Relaxed surfaces of Ni3B2O6 (Pnnm)

Miller indices refer to the conventional cell with roughly a = 4.5 Å, b = 5.4 Å, c = 8.3 Å. A slab's termination, or an adsorbate's site, needn't be the most stable one. Unless it was free, the lattice is the bulk crystal's, which may come from another functional.

A (011) slab with OH added as an adsorbate (16 B, 1 H, 24 Ni and 49 O atoms, net moment 1 μB), relaxed in RPBE with the first 44 atoms held:
90
Lattice="9.0334 0 0 -4.4908 10.1195 0 0 0 21.7861" pbc="T T F"
O 1.074 1.039 5.799
O 5.59 1.039 5.799
O 1.191 6.1 5.805
O 5.707 6.1 5.805
O -0.709 4.552 5.862
O 3.807 4.552 5.862
O -1.524 9.606 5.86
O 2.992 9.606 5.86
B 2.365 0.712 6.126
B 6.882 0.712 6.126
Ni 0.105 2.743 6.078
Ni 4.622 2.743 6.078
B -0.101 5.774 6.132
B 4.416 5.774 6.132
Ni -2.361 7.801 6.078
Ni 2.156 7.801 6.078
O 3.186 1.578 6.932
O 7.703 1.578 6.932
O -0.917 6.64 6.945
O 3.6 6.64 6.945
Ni -2.21 5.027 7.238
Ni 2.307 5.027 7.238
Ni -0.01 10.074 7.222
Ni 4.507 10.074 7.222
O 0.982 3.421 7.7
O 5.498 3.421 7.7
O -3.206 8.475 7.716
O 1.31 8.475 7.716
B 0.214 4.299 8.511
B 4.731 4.299 8.511
B -2.433 9.361 8.511
B 2.084 9.361 8.511
Ni 2.317 2.224 8.794
Ni 6.833 2.224 8.794
O -1.119 4.069 8.807
O 3.398 4.069 8.807
Ni -0.013 7.279 8.804
Ni 4.504 7.279 8.804
O -1.1 9.13 8.803
O 3.417 9.13 8.803
O 1.365 0.406 8.858
O 5.881 0.406 8.858
O 0.911 5.457 8.873
O 5.428 5.457 8.873
O 3.632 1.614 10.407
O 8.159 1.609 10.392
O -1.343 6.658 10.424
O 1.152 3.002 10.472
O 5.664 2.999 10.47
Ni 2.237 4.848 10.487
Ni 6.744 4.837 10.493
O 3.18 6.696 10.467
O -3.373 8.053 10.487
O 1.15 8.071 10.49
Ni 0.069 9.911 10.492
Ni 4.581 9.903 10.485
B -0.182 2.766 10.764
B 4.333 2.769 10.77
B -2.037 7.823 10.775
B 2.477 7.856 10.819
O -0.955 3.637 11.576
O 3.566 3.649 11.581
O -1.259 8.703 11.567
O 3.235 8.749 11.634
Ni 2.25 2.028 12.036
Ni 6.756 1.996 12.018
Ni 0.058 7.105 12.037
Ni 4.589 7.115 12.069
O 0.972 0.399 12.313
O 5.466 0.401 12.296
O 1.36 5.472 12.35
O 5.88 5.48 12.352
B 0.139 1.253 13.109
B 4.664 1.26 13.126
B 2.2 6.326 13.134
Ni -0.078 4.3 13.199
Ni 4.462 4.296 13.203
B -2.328 6.344 13.157
Ni -2.087 9.373 13.217
O 7.868 0.937 13.395
O 0.725 2.482 13.398
O 5.27 2.488 13.391
O -2.925 7.568 13.425
O 1.583 7.569 13.364
Ni 2.483 9.297 13.363
O 3.367 0.952 13.459
O -1.033 6.015 13.474
O 3.477 6.007 13.485
O 2.281 9.444 15.137
H 1.777 8.654 15.413

A (011) slab with OH added as an adsorbate (16 B, 1 H, 24 Ni and 49 O atoms, net moment 1 μB), relaxed in RPBE with the first 44 atoms held:
90
Lattice="9.0334 0 0 -4.4908 10.1195 0 0 0 21.7861" pbc="T T F"
O 1.074 1.039 5.799
O 5.59 1.039 5.799
O 1.191 6.1 5.805
O 5.707 6.1 5.805
O -0.709 4.552 5.862
O 3.807 4.552 5.862
O -1.524 9.606 5.86
O 2.992 9.606 5.86
B 2.365 0.712 6.126
B 6.882 0.712 6.126
Ni 0.105 2.743 6.078
Ni 4.622 2.743 6.078
B -0.101 5.774 6.132
B 4.416 5.774 6.132
Ni -2.361 7.801 6.078
Ni 2.156 7.801 6.078
O 3.186 1.578 6.932
O 7.703 1.578 6.932
O -0.917 6.64 6.945
O 3.6 6.64 6.945
Ni -2.21 5.027 7.238
Ni 2.307 5.027 7.238
Ni -0.01 10.074 7.222
Ni 4.507 10.074 7.222
O 0.982 3.421 7.7
O 5.498 3.421 7.7
O -3.206 8.475 7.716
O 1.31 8.475 7.716
B 0.214 4.299 8.511
B 4.731 4.299 8.511
B -2.433 9.361 8.511
B 2.084 9.361 8.511
Ni 2.317 2.224 8.794
Ni 6.833 2.224 8.794
O -1.119 4.069 8.807
O 3.398 4.069 8.807
Ni -0.013 7.279 8.804
Ni 4.504 7.279 8.804
O -1.1 9.13 8.803
O 3.417 9.13 8.803
O 1.365 0.406 8.858
O 5.881 0.406 8.858
O 0.911 5.457 8.873
O 5.428 5.457 8.873
O 3.641 1.607 10.397
O 8.15 1.612 10.404
O 3.172 6.66 10.42
O 1.148 2.998 10.47
O 5.669 2.998 10.474
Ni 2.228 4.84 10.492
Ni 6.752 4.848 10.491
O -1.338 6.696 10.468
O -3.364 8.075 10.484
O 1.143 8.055 10.486
Ni 0.062 9.9 10.484
Ni 4.586 9.91 10.487
B -0.183 2.767 10.769
B 4.335 2.765 10.766
B 2.479 7.825 10.774
B -2.041 7.855 10.824
O -0.949 3.643 11.584
O 3.563 3.635 11.578
O -1.281 8.749 11.637
O 3.259 8.705 11.564
Ni 2.238 2.007 12.015
Ni 6.769 2.026 12.034
Ni 4.579 7.103 12.035
Ni 0.071 7.114 12.071
O 0.955 0.41 12.292
O 5.485 0.396 12.318
O 5.878 5.461 12.346
O 1.364 5.479 12.351
B 0.15 1.263 13.129
B 4.664 1.254 13.114
B -2.318 6.331 13.126
Ni -0.057 4.302 13.205
Ni 4.442 4.306 13.199
B 2.191 6.344 13.154
Ni 2.441 9.368 13.219
O -2.93 7.569 13.326
Ni -2.047 9.325 13.347
O 3.356 0.941 13.417
O 0.759 2.487 13.406
O 5.243 2.481 13.405
O 1.595 7.569 13.422
O 7.885 0.955 13.451
O -1.038 6.009 13.476
O 3.485 6.014 13.469
O -2.436 9.501 15.09
H 2.418 0.248 15.357

A (011) slab (16 B, 24 Ni and 48 O atoms), relaxed in RPBE with the first 44 atoms held:
88
Lattice="9.0334 0 0 -4.4908 10.1195 0 0 0 21.7861" pbc="T T F"
O 1.074 1.039 5.799
O 5.59 1.039 5.799
O 1.191 6.1 5.805
O 5.707 6.1 5.805
O -0.709 4.552 5.862
O 3.807 4.552 5.862
O -1.524 9.606 5.86
O 2.992 9.606 5.86
B 2.365 0.712 6.126
B 6.882 0.712 6.126
Ni 0.105 2.743 6.078
Ni 4.622 2.743 6.078
B -0.101 5.774 6.132
B 4.416 5.774 6.132
Ni -2.361 7.801 6.078
Ni 2.156 7.801 6.078
O 3.186 1.578 6.932
O 7.703 1.578 6.932
O -0.917 6.64 6.945
O 3.6 6.64 6.945
Ni -2.21 5.027 7.238
Ni 2.307 5.027 7.238
Ni -0.01 10.074 7.222
Ni 4.507 10.074 7.222
O 0.982 3.421 7.7
O 5.498 3.421 7.7
O -3.206 8.475 7.716
O 1.31 8.475 7.716
B 0.214 4.299 8.511
B 4.731 4.299 8.511
B -2.433 9.361 8.511
B 2.084 9.361 8.511
Ni 2.317 2.224 8.794
Ni 6.833 2.224 8.794
O -1.119 4.069 8.807
O 3.398 4.069 8.807
Ni -0.013 7.279 8.804
Ni 4.504 7.279 8.804
O -1.1 9.13 8.803
O 3.417 9.13 8.803
O 1.365 0.406 8.858
O 5.881 0.406 8.858
O 0.911 5.457 8.873
O 5.428 5.457 8.873
O 3.632 1.614 10.414
O 8.148 1.614 10.414
O -1.339 6.664 10.428
O 3.178 6.664 10.428
O 1.145 3.002 10.479
O 5.662 3.002 10.48
Ni 2.227 4.847 10.492
Ni 6.743 4.847 10.492
O -3.365 8.06 10.483
O 1.151 8.06 10.484
Ni 0.065 9.911 10.483
Ni 4.581 9.911 10.483
B -0.187 2.772 10.776
B 4.329 2.771 10.776
B -2.032 7.829 10.776
B 2.485 7.829 10.776
O 3.561 3.65 11.587
O -0.955 3.65 11.586
O -1.258 8.715 11.571
O 3.258 8.715 11.571
Ni 2.236 2.044 12.048
Ni 6.753 2.044 12.049
Ni 0.062 7.116 12.065
Ni 4.579 7.116 12.065
O 0.943 0.43 12.342
O 5.46 0.43 12.341
O 1.357 5.492 12.355
O 5.873 5.492 12.355
B 0.127 1.297 13.155
B 4.644 1.296 13.154
Ni -0.079 4.328 13.208
Ni 4.437 4.327 13.208
B -2.339 6.359 13.162
B 2.178 6.359 13.161
Ni -2.104 9.389 13.209
Ni 2.413 9.389 13.209
O 0.736 2.519 13.424
O 5.252 2.519 13.425
O -2.94 7.584 13.427
O 1.576 7.584 13.427
O 3.352 0.971 13.481
O 7.869 0.971 13.482
O -1.048 6.031 13.488
O 3.469 6.031 13.488
